Relaxed structures: I-42d ZnGeAs2(100) on Pm-3m SrTiO3(100)

1 cell of ZnGeAs2(100) on 4 of SrTiO3(100), with [010] along [011]; the film is strained by −1.2% and −2.4% in the plane and +1.8% along its normal. The learned potential PET-MAD placed the film on the substrate, for up to three pairs of terminations. DFT then relaxed up to 6 Å on each side of the interface, with the rest of the substrate held and the rest of the film rigid, and the same atoms of each slab alone.

The interface (32 As, 16 Ge, 60 O, 20 Sr, 20 Ti and 16 Zn atoms), relaxed in r2SCAN+rVV10:
164
Lattice="3.902 3.902 0 -7.804 7.804 0 0 0 56" pbc="T T F"
O 1.948 1.948 6.855
O -1.954 5.85 6.855
O 1.948 5.85 6.855
O -1.954 9.752 6.855
Sr -3.898 3.904 7.064
Sr 0.004 3.904 7.064
Sr -7.8 7.806 7.064
Sr -3.898 7.806 7.064
O -0.001 1.949 8.801
Ti -1.95 1.952 8.756
Ti 1.952 1.952 8.756
O -1.952 3.9 8.8
O 1.95 3.9 8.8
Ti -5.852 5.854 8.756
O -3.903 5.851 8.801
Ti -1.95 5.854 8.756
O -0.001 5.851 8.801
O -5.854 7.802 8.8
O -1.952 7.802 8.8
O -3.903 9.753 8.801
Sr 0.002 0.001 10.809
O 1.95 1.949 10.767
Sr -3.9 3.903 10.809
Sr 0.002 3.903 10.809
O -1.952 5.851 10.767
O 1.95 5.851 10.767
Sr -3.9 7.805 10.809
O -1.952 9.753 10.767
Ti -1.951 1.951 12.702
O 0 1.951 12.702
Ti 1.951 1.951 12.702
O -1.951 3.902 12.702
O 1.951 3.902 12.702
Ti -5.853 5.853 12.702
O -3.902 5.853 12.702
Ti -1.951 5.853 12.702
O 0 5.853 12.702
O -5.853 7.804 12.702
O -1.951 7.804 12.702
O -3.902 9.755 12.702
Sr 0 0 14.653
O -1.951 1.951 14.653
O 1.951 1.951 14.653
Sr -3.902 3.902 14.653
Sr 0 3.902 14.653
O -5.853 5.853 14.653
O -1.951 5.853 14.653
Sr -3.902 7.804 14.653
Ti -1.951 1.951 16.604
O 0 1.951 16.604
Ti 1.951 1.951 16.604
O -1.951 3.902 16.604
O 1.951 3.902 16.604
Ti -5.853 5.853 16.604
O -3.902 5.853 16.604
Ti -1.951 5.853 16.604
O 0 5.853 16.604
O -5.853 7.804 16.604
O -1.951 7.804 16.604
O -3.902 9.755 16.604
Sr 0 0 18.555
O -1.951 1.951 18.555
O 1.951 1.951 18.555
Sr -3.902 3.902 18.555
Sr 0 3.902 18.555
O -5.853 5.853 18.555
O -1.951 5.853 18.555
Sr -3.902 7.804 18.555
O 2.013 3.903 20.42
O -1.891 7.8 20.441
O 0.01 1.999 20.507
Ti 1.918 1.967 20.499
O 0.011 5.8 20.494
Ti 1.918 5.841 20.49
O -3.889 5.897 20.488
Ti -1.984 5.867 20.486
O -3.89 9.707 20.498
Ti -1.985 9.751 20.504
O -1.986 3.892 20.575
O -5.888 7.811 20.576
O -1.933 5.965 22.44
O -1.918 9.639 22.441
O 1.982 2.13 22.459
Sr -0.021 3.905 22.472
Sr 3.842 3.884 22.486
O 1.962 5.676 22.462
Sr -3.918 7.8 22.475
Sr -0.074 7.822 22.476
O -5.852 7.797 24.14
O -1.948 3.907 24.164
O 0.032 1.968 24.313
Ti -2.068 2.085 24.322
Ti -2.056 5.828 24.317
O 0.036 5.833 24.325
O -3.851 5.864 24.334
Ti -5.972 9.608 24.341
O -3.854 9.741 24.333
Ti -2.058 9.779 24.361
O -1.902 7.797 24.465
O 2.038 3.913 24.713
Zn -1.874 7.819 26.442
Ge 2.037 3.841 26.511
As -5.784 6.173 27.133
As -5.777 9.403 27.076
As -1.879 2.224 27.151
As -1.882 5.563 27.206
Zn 0.139 1.984 28.613
Ge -3.889 5.851 28.589
Ge 0.073 5.9 28.638
Zn -3.824 9.725 28.574
As 0.089 3.925 30.049
As -7.753 7.801 30.034
As -3.82 7.802 30.043
As -3.865 3.935 30.061
Zn -1.889 3.922 31.464
Ge 2.027 3.921 31.488
Ge -5.786 7.809 31.46
Zn -1.9 7.806 31.493
As -1.889 1.971 32.912
As -5.79 5.854 32.912
As -1.888 5.866 32.925
As -5.788 9.767 32.898
Zn 0.067 1.956 34.348
Ge -3.84 5.869 34.353
Ge 0.065 5.859 34.354
Zn -3.842 9.774 34.351
As -3.837 3.914 35.777
As 0.063 3.903 35.79
As -7.741 7.816 35.803
As -3.84 7.824 35.79
Zn -1.891 3.921 37.229
Ge 2.013 3.918 37.231
Ge -5.788 7.81 37.232
Zn -1.884 7.809 37.226
As -1.889 1.971 38.668
As -5.79 5.854 38.668
As -1.888 5.866 38.681
As -5.788 9.767 38.655
Zn 0.067 1.956 40.104
Ge -3.84 5.869 40.109
Ge 0.065 5.859 40.11
Zn -3.842 9.774 40.107
As -3.837 3.914 41.533
As 0.063 3.903 41.546
As -3.84 7.824 41.546
As -7.741 7.816 41.559
Zn -1.891 3.921 42.985
Ge 2.013 3.918 42.987
Ge -5.788 7.81 42.988
Zn -1.884 7.809 42.982
As -5.814 5.825 44.358
As -1.907 5.87 44.428
As -5.791 9.796 44.415
As -1.868 1.966 44.462
Ge -3.897 5.827 45.822
Zn -3.808 9.853 45.85
Zn 0.101 2.142 45.947
Ge 0.036 5.812 45.904
As -6.942 7.834 47.239
As -4.412 7.825 47.19
As -0.291 7.819 47.336
As 0.413 4.01 47.495
Zn -1.883 3.921 47.663
Ge -5.724 7.112 49.147

The strained slab of I-42d ZnGeAs2(100) alone (32 As, 16 Ge and 16 Zn atoms), relaxed in r2SCAN+rVV10:
64
Lattice="3.902 3.902 0 -7.804 7.804 0 0 0 38.4" pbc="T T F"
Ge 0.885 3.977 7.439
Zn -1.875 7.808 8.698
As -5.695 6.207 8.875
As -1.894 5.494 9.075
As 2.026 2.788 9.155
As 1.999 5.29 9.228
Ge -3.911 5.806 10.49
Zn -3.641 9.804 10.457
Zn 0.167 2.002 10.595
Ge 0.003 5.779 10.612
As -3.856 7.822 11.901
As -7.698 7.802 11.989
As 0.01 7.784 11.971
As -0.025 3.884 12.089
Ge 2.011 3.909 13.415
Ge -5.76 7.808 13.422
Zn -1.942 7.803 13.399
Zn -2.001 3.911 13.461
As -5.796 9.761 14.845
As -1.897 1.965 14.858
As -5.798 5.848 14.858
As -1.895 5.86 14.871
Zn 0.059 1.951 16.294
Ge -3.848 5.863 16.299
Ge 0.057 5.854 16.3
Zn -3.85 9.768 16.297
As -3.845 3.908 17.723
As 0.055 3.897 17.736
As -7.748 7.811 17.749
As -3.848 7.818 17.736
Zn -1.899 3.915 19.175
Ge 2.005 3.912 19.177
Ge -5.796 7.804 19.178
Zn -1.892 7.803 19.172
As -1.897 1.965 20.614
As -5.798 5.848 20.614
As -1.895 5.86 20.627
As -5.796 9.761 20.601
Zn 0.059 1.951 22.05
Ge -3.848 5.863 22.055
Ge 0.057 5.854 22.057
Zn -3.85 9.768 22.053
As -3.845 3.908 23.479
As 0.055 3.897 23.492
As -7.748 7.811 23.505
As -3.848 7.818 23.492
Zn -1.899 3.915 24.931
Ge 2.005 3.912 24.933
Ge -5.796 7.804 24.935
Zn -1.892 7.803 24.928
As -1.919 9.721 26.304
As -1.876 1.96 26.409
As -1.915 5.864 26.374
As -5.799 9.79 26.361
Ge -3.904 5.821 27.768
Zn -3.815 9.847 27.796
Zn 0.094 2.136 27.893
Ge 0.028 5.806 27.851
As -4.42 7.819 29.136
As -6.95 7.828 29.186
As -0.299 7.813 29.282
As 0.405 4.004 29.441
Zn -1.89 3.915 29.609
Ge -5.732 7.106 31.093

The interface (32 As, 16 Ge, 60 O, 20 Sr, 20 Ti and 16 Zn atoms), relaxed in r2SCAN+rVV10:
164
Lattice="3.902 3.902 0 -7.804 7.804 0 0 0 56" pbc="T T F"
O 0.046 1.979 6.823
O -1.913 3.936 6.816
O 1.989 3.936 6.816
O -3.856 5.881 6.823
O 0.046 5.881 6.823
O -5.815 7.838 6.816
O -1.913 7.838 6.816
O -3.856 9.783 6.823
Ti 1.89 1.905 6.91
Ti -2.012 5.807 6.91
Ti 1.89 5.807 6.91
Ti -2.012 9.709 6.91
Sr -0.035 3.886 8.651
Sr 3.867 3.886 8.651
Sr -3.937 7.788 8.651
Sr -0.035 7.788 8.651
O -1.932 1.957 8.751
O -5.834 5.859 8.751
O -1.932 5.859 8.751
O -5.834 9.761 8.751
Ti 1.908 1.948 10.719
O 0.022 1.952 10.701
O -1.923 3.902 10.702
O 1.979 3.902 10.702
Ti -1.994 5.85 10.719
Ti 1.908 5.85 10.719
O -3.88 5.854 10.701
O 0.022 5.854 10.701
O -5.825 7.804 10.702
O -1.923 7.804 10.702
O -3.88 9.755 10.701
Ti -1.994 9.752 10.719
Sr 0 0 12.641
O -1.951 1.951 12.641
O 1.951 1.951 12.641
Sr -3.902 3.902 12.641
Sr 0 3.902 12.641
O -5.853 5.853 12.641
O -1.951 5.853 12.641
Sr -3.902 7.804 12.641
Ti -1.951 1.951 14.592
O 0 1.951 14.592
Ti 1.951 1.951 14.592
O -1.951 3.902 14.592
O 1.951 3.902 14.592
Ti -5.853 5.853 14.592
O -3.902 5.853 14.592
Ti -1.951 5.853 14.592
O 0 5.853 14.592
O -5.853 7.804 14.592
O -1.951 7.804 14.592
O -3.902 9.755 14.592
Sr 0 0 16.543
O -1.951 1.951 16.543
O 1.951 1.951 16.543
Sr -3.902 3.902 16.543
Sr 0 3.902 16.543
O -5.853 5.853 16.543
O -1.951 5.853 16.543
Sr -3.902 7.804 16.543
Ti -1.951 1.951 18.494
O 0 1.951 18.494
Ti 1.951 1.951 18.494
O -1.951 3.902 18.494
O 1.951 3.902 18.494
Ti -5.853 5.853 18.494
O -3.902 5.853 18.494
Ti -1.951 5.853 18.494
O 0 5.853 18.494
O -5.853 7.804 18.494
O -1.951 7.804 18.494
O -3.902 9.755 18.494
Sr -0.019 0.027 20.419
Sr -3.867 3.878 20.419
Sr 0.012 3.9 20.423
O 1.94 5.848 20.436
O -1.97 5.881 20.42
Sr -3.898 7.808 20.413
O -5.824 9.732 20.423
O -1.977 9.752 20.469
Ti -5.83 5.864 22.326
Ti -1.925 1.95 22.397
O -0.014 1.924 22.384
O -1.927 3.879 22.354
O 1.941 3.913 22.352
O -3.935 5.848 22.401
O 0.01 5.875 22.412
O -5.827 7.786 22.442
Ti 1.967 1.967 22.485
Ti -1.925 5.847 22.464
O -1.958 7.838 22.474
O -3.864 9.771 22.5
Sr -3.84 3.888 24.243
Sr -3.852 7.79 24.239
Sr 0.02 0.032 24.258
O 1.885 2.018 24.286
Sr 0.021 3.922 24.256
O -2.033 5.765 24.256
O 1.936 5.82 24.404
O -5.788 5.934 24.604
Zn -1.786 1.966 26.413
Ge -5.786 5.832 26.436
As -1.754 7.505 27.004
As -1.608 4.208 27.137
As -5.742 8.087 27.144
As 2.206 3.643 27.311
Zn -3.658 3.898 28.544
Zn -3.638 7.835 28.619
Ge 0.184 3.868 28.7
Ge -7.579 7.865 28.767
As -3.674 5.85 30.051
As 0.248 5.883 30.059
As -3.645 9.754 30.1
As 0.225 1.982 30.19
Zn -1.76 1.962 31.544
Ge -5.596 5.869 31.526
Ge -1.708 5.868 31.496
Zn -5.588 9.777 31.539
As -1.711 7.821 32.947
As -1.713 3.908 32.96
As 2.189 3.919 32.972
As -5.616 7.829 32.96
Zn -3.667 3.926 34.399
Ge 0.237 3.923 34.401
Ge -7.564 7.815 34.402
Zn -3.66 7.814 34.396
As 0.24 1.967 35.824
As 0.237 5.878 35.838
As -3.664 9.761 35.838
As -3.663 5.87 35.85
Zn -1.709 1.961 37.274
Ge -5.616 5.874 37.279
Ge -1.711 5.864 37.28
Zn -5.618 9.779 37.277
As -1.713 3.908 38.716
As 2.189 3.919 38.729
As -5.616 7.829 38.716
As -1.711 7.821 38.703
Zn -3.667 3.926 40.155
Ge 0.237 3.923 40.157
Ge -7.564 7.815 40.158
Zn -3.66 7.814 40.152
As 0.24 1.967 41.581
As -3.663 5.87 41.607
As 0.237 5.878 41.594
As -3.664 9.761 41.594
Zn -1.709 1.961 43.03
Ge -5.616 5.874 43.035
Ge -1.711 5.864 43.036
Zn -5.618 9.779 43.033
As -1.737 3.879 44.406
As 2.17 3.924 44.476
As -5.595 7.824 44.51
As -1.714 7.85 44.463
Ge 0.181 3.88 45.87
Zn -3.632 4.005 45.898
Ge -7.593 7.768 45.952
Zn -3.625 8 45.995
As -0.335 5.879 47.238
As -2.865 5.888 47.287
As -0.116 1.971 47.384
As -3.314 9.868 47.543
Zn -5.609 9.779 47.711
Ge -1.647 5.166 49.195

The interface (32 As, 16 Ge, 60 O, 20 Sr, 20 Ti and 16 Zn atoms), relaxed in r2SCAN+rVV10:
164
Lattice="3.902 3.902 0 -7.804 7.804 0 0 0 57.6" pbc="T T F"
O 1.948 1.948 7.225
O -1.954 5.85 7.225
O 1.948 5.85 7.225
O -1.954 9.752 7.225
Sr -3.898 3.904 7.433
Sr 0.004 3.904 7.433
Sr -7.8 7.806 7.433
Sr -3.898 7.806 7.433
Ti -1.95 1.952 9.125
Ti 1.952 1.952 9.125
Ti -5.852 5.854 9.125
Ti -1.95 5.854 9.125
O -0.001 1.949 9.171
O -1.952 3.9 9.17
O 1.95 3.9 9.17
O -3.903 5.851 9.171
O -0.001 5.851 9.171
O -5.854 7.802 9.17
O -1.952 7.802 9.17
O -3.903 9.753 9.171
O 1.95 1.949 11.136
O -1.952 5.851 11.136
O 1.95 5.851 11.136
O -1.952 9.753 11.136
Sr 0.002 0.001 11.179
Sr -3.9 3.903 11.179
Sr 0.002 3.903 11.179
Sr -3.9 7.805 11.179
Ti -1.951 1.951 13.071
O 0 1.951 13.071
Ti 1.951 1.951 13.071
O -1.951 3.902 13.071
O 1.951 3.902 13.071
Ti -5.853 5.853 13.071
O -3.902 5.853 13.071
Ti -1.951 5.853 13.071
O 0 5.853 13.071
O -5.853 7.804 13.071
O -1.951 7.804 13.071
O -3.902 9.755 13.071
Sr 0 0 15.022
O -1.951 1.951 15.022
O 1.951 1.951 15.022
Sr -3.902 3.902 15.022
Sr 0 3.902 15.022
O -5.853 5.853 15.022
O -1.951 5.853 15.022
Sr -3.902 7.804 15.022
Ti -1.951 1.951 16.973
O 0 1.951 16.973
Ti 1.951 1.951 16.973
O -1.951 3.902 16.973
O 1.951 3.902 16.973
Ti -5.853 5.853 16.973
O -3.902 5.853 16.973
Ti -1.951 5.853 16.973
O 0 5.853 16.973
O -5.853 7.804 16.973
O -1.951 7.804 16.973
O -3.902 9.755 16.973
Sr 0 0 18.924
O -1.951 1.951 18.924
O 1.951 1.951 18.924
Sr -3.902 3.902 18.924
Sr 0 3.902 18.924
O -5.853 5.853 18.924
O -1.951 5.853 18.924
Sr -3.902 7.804 18.924
O -2.004 3.925 20.83
Ti -1.981 5.821 20.843
O -5.902 7.807 20.841
Ti -1.977 9.729 20.843
O 0.015 2.031 20.872
O 2.031 3.918 20.902
O 0.007 5.804 20.87
Ti 1.922 5.828 20.865
O -3.886 5.939 20.863
O -1.864 7.818 20.887
Ti -5.884 9.72 20.87
O -3.878 9.702 20.867
O -1.954 2.07 22.804
O -1.956 5.835 22.839
O -5.808 5.886 22.834
O -5.807 9.697 22.807
Sr -0.022 3.874 22.916
Sr -3.921 7.782 22.93
Sr -0.023 7.778 22.918
Sr -3.929 11.671 22.909
O 1.958 3.953 24.577
O 0.039 1.955 24.704
Ti -2.002 5.793 24.675
Ti 1.887 5.808 24.673
Ti -5.919 9.671 24.691
Ti -1.996 9.698 24.666
O -3.84 9.803 24.749
O -1.894 3.948 24.825
O -3.855 5.884 24.816
O 0.036 5.902 24.767
O -5.8 7.837 24.817
O -1.915 7.842 24.766
As 2.026 2.572 27.364
As 1.981 5.087 27.42
Ge 0.13 1.904 28.799
Ge -0.09 5.506 28.79
Zn -4.088 9.7 28.914
Zn -2.597 5.559 28.971
As -3.511 7.622 30.02
As -3.51 3.63 30.097
As -7.363 7.714 30.155
As 0.217 3.718 30.384
Ge -1.565 7.74 31.512
Zn 2.33 3.734 31.552
Ge -5.434 7.639 31.577
Zn -1.72 3.734 31.743
As -5.494 5.712 33.009
As -1.623 5.785 33.016
As -5.468 9.602 33.02
As -1.614 1.748 33.066
Ge 0.35 1.786 34.469
Zn -3.557 5.701 34.466
Ge 0.347 5.698 34.468
Zn -3.549 9.589 34.462
As 0.35 3.742 35.891
As -3.554 3.751 35.904
As -7.455 7.634 35.905
As -3.553 7.645 35.917
Zn -1.598 3.736 37.34
Zn 2.297 3.75 37.344
Ge -5.505 7.649 37.346
Ge -1.601 7.639 37.347
As -1.602 1.792 38.795
As -5.503 5.693 38.769
As -1.603 5.683 38.783
As -5.505 9.604 38.783
Ge 0.35 1.786 40.225
Zn -3.557 5.701 40.222
Ge 0.347 5.698 40.224
Zn -3.549 9.589 40.219
As 0.35 3.742 41.647
As -3.554 3.751 41.661
As -7.455 7.634 41.661
As -3.553 7.645 41.673
Zn -1.598 3.736 43.096
Zn 2.297 3.75 43.1
Ge -5.505 7.649 43.102
Ge -1.601 7.639 43.103
As -5.503 5.693 44.526
As -1.603 5.683 44.539
As -5.505 9.604 44.539
As -1.602 1.792 44.551
Zn -3.533 9.671 45.904
Ge 0.302 1.765 46.029
Zn -3.548 5.625 45.998
Ge 0.367 5.648 45.993
As -3.479 7.715 47.21
As -3.612 3.651 47.449
As 0.355 3.715 47.532
As -7.316 7.614 47.468
Zn 2.436 2.735 48.506
Zn -1.732 4.366 48.706
Ge -1.697 7.853 48.84
Ge -5.267 8.046 48.777
As -4.897 6.016 50.258
As -2.375 5.999 50.375

The strained slab of I-42d ZnGeAs2(100) alone (32 As, 16 Ge and 16 Zn atoms), relaxed in r2SCAN+rVV10:
64
Lattice="3.902 3.902 0 -7.804 7.804 0 0 0 38.4" pbc="T T F"
As 1.991 2.606 7.625
As 1.992 5.117 7.759
Ge 0.152 1.915 9.17
Ge -0.046 5.504 9.224
Zn -4.183 9.743 9.279
Zn -2.544 5.585 9.476
As -3.512 7.667 10.425
As -3.495 3.639 10.53
As -7.363 7.723 10.539
As 0.251 3.703 10.79
Ge -1.562 7.757 11.928
Zn 2.356 3.74 11.966
Ge -5.437 7.644 11.974
Zn -1.689 3.742 12.153
As -5.488 5.728 13.421
As -1.619 5.793 13.426
As -5.463 9.605 13.428
As -1.606 1.758 13.478
Ge 0.356 1.8 14.88
Zn -3.551 5.715 14.877
Ge 0.353 5.712 14.879
Zn -3.544 9.604 14.873
As -3.549 3.765 16.315
As 0.356 3.757 16.302
As -7.45 7.648 16.315
As -3.547 7.66 16.328
Zn -1.593 3.751 17.751
Zn 2.302 3.764 17.755
Ge -5.5 7.663 17.757
Ge -1.595 7.653 17.758
As -1.596 1.807 19.206
As -5.497 5.708 19.18
As -1.597 5.697 19.194
As -5.499 9.618 19.193
Ge 0.356 1.8 20.636
Zn -3.551 5.715 20.633
Ge 0.353 5.712 20.635
Zn -3.544 9.604 20.629
As -3.549 3.765 22.072
As 0.356 3.757 22.058
As -7.45 7.648 22.072
As -3.547 7.66 22.084
Zn -1.593 3.751 23.507
Zn 2.302 3.764 23.511
Ge -5.5 7.663 23.513
Ge -1.595 7.653 23.514
As -5.497 5.708 24.936
As -1.597 5.697 24.95
As -5.499 9.618 24.95
As -1.596 1.807 24.962
Zn -3.527 9.685 26.315
Ge 0.307 1.779 26.44
Zn -3.542 5.639 26.409
Ge 0.372 5.662 26.404
As -3.473 7.73 27.62
As -3.606 3.665 27.86
As 0.361 3.73 27.942
As -7.311 7.628 27.878
Zn 2.441 2.749 28.917
Zn -1.726 4.38 29.116
Ge -5.262 8.061 29.188
Ge -1.692 7.867 29.251
As -4.891 6.031 30.669
As -2.37 6.013 30.786
